Relaxed surfaces of PW2 (P4/nmm)

Miller indices refer to the conventional cell with roughly a = 3.1 Å, c = 8.6 Å. A slab's termination, or an adsorbate's site, needn't be the most stable one. Unless it was free, the lattice is the bulk crystal's, which may come from another functional.

A (001) slab (2 P and 4 W atoms), relaxed in r2SCAN:
6
Lattice="3.179 0 0 0 3.179 0 0 0 21.8436" pbc="T T F"
P 2.384 2.384 7.452
W 0.795 0.795 8.536
W 2.384 2.384 10.174
W 0.795 0.795 11.669
W 2.384 2.384 13.308
P 0.795 0.795 14.391

A (001) slab with H2O added as an adsorbate (2 H, 1 O, 8 P and 16 W atoms), relaxed in r2SCAN with the first 12 atoms held:
27
Lattice="6.358 0 0 0 6.358 0 0 0 21.8436" pbc="T T F"
P 2.384 2.384 6.202
P 5.563 2.384 6.202
P 2.384 5.563 6.202
P 5.563 5.563 6.202
W 0.795 0.795 7.286
W 3.974 0.795 7.286
W 0.795 3.974 7.286
W 3.974 3.974 7.286
W 2.384 2.384 8.924
W 5.563 2.384 8.924
W 2.384 5.563 8.924
W 5.563 5.563 8.924
W 0.794 0.795 10.419
W 3.975 0.795 10.418
W 0.795 3.973 10.418
W 3.975 3.973 10.418
W 2.386 2.386 12.064
W 5.563 2.386 12.062
W 2.384 5.562 12.062
W 5.562 5.561 12.064
P 0.799 0.79 13.135
P 3.972 0.793 13.131
P 0.796 3.976 13.13
P 3.973 3.975 13.134
H 6.164 1.87 15.501
O 5.606 2.467 16.011
H 4.98 1.886 16.451

A (001) slab with NH3 added as an adsorbate (3 H, 1 N, 8 P and 16 W atoms), relaxed in r2SCAN with the first 12 atoms held:
28
Lattice="6.358 0 0 0 6.358 0 0 0 21.8436" pbc="T T F"
P 2.384 2.384 6.202
P 5.563 2.384 6.202
P 2.384 5.563 6.202
P 5.563 5.563 6.202
W 0.795 0.795 7.286
W 3.974 0.795 7.286
W 0.795 3.974 7.286
W 3.974 3.974 7.286
W 2.384 2.384 8.924
W 5.563 2.384 8.924
W 2.384 5.563 8.924
W 5.563 5.563 8.924
W 0.816 0.815 10.416
W 3.953 0.816 10.416
W 0.816 3.953 10.416
W 3.953 3.953 10.416
W 5.561 5.563 11.981
W 5.568 2.384 12.064
W 2.383 5.563 12.063
W 2.378 2.384 12.214
P 0.724 0.721 13.109
P 4.044 0.728 13.107
P 0.724 4.048 13.109
P 4.044 4.04 13.107
N 2.309 2.384 14.71
H 1.349 2.384 15.044
H 2.782 1.558 15.069
H 2.782 3.21 15.069

A (001) slab with NH3 added as an adsorbate (3 H, 1 N, 8 P and 16 W atoms), relaxed in r2SCAN with the first 12 atoms held:
28
Lattice="6.358 0 0 0 6.358 0 0 0 21.8436" pbc="T T F"
P 2.384 2.384 6.202
P 5.563 2.384 6.202
P 2.384 5.563 6.202
P 5.563 5.563 6.202
W 0.795 0.795 7.286
W 3.974 0.795 7.286
W 0.795 3.974 7.286
W 3.974 3.974 7.286
W 2.384 2.384 8.924
W 5.563 2.384 8.924
W 2.384 5.563 8.924
W 5.563 5.563 8.924
W 0.795 0.794 10.418
W 3.974 0.795 10.419
W 0.795 3.974 10.419
W 3.974 3.974 10.418
W 2.384 2.384 12.062
W 5.565 2.383 12.064
W 2.383 5.565 12.064
W 5.565 5.564 12.063
P 0.797 0.797 13.132
P 3.975 0.793 13.133
P 0.794 3.975 13.134
P 3.975 3.974 13.129
H 2.095 3.129 15.824
H 3.251 1.996 15.894
N 2.328 2.233 16.238
H 2.424 2.393 17.234
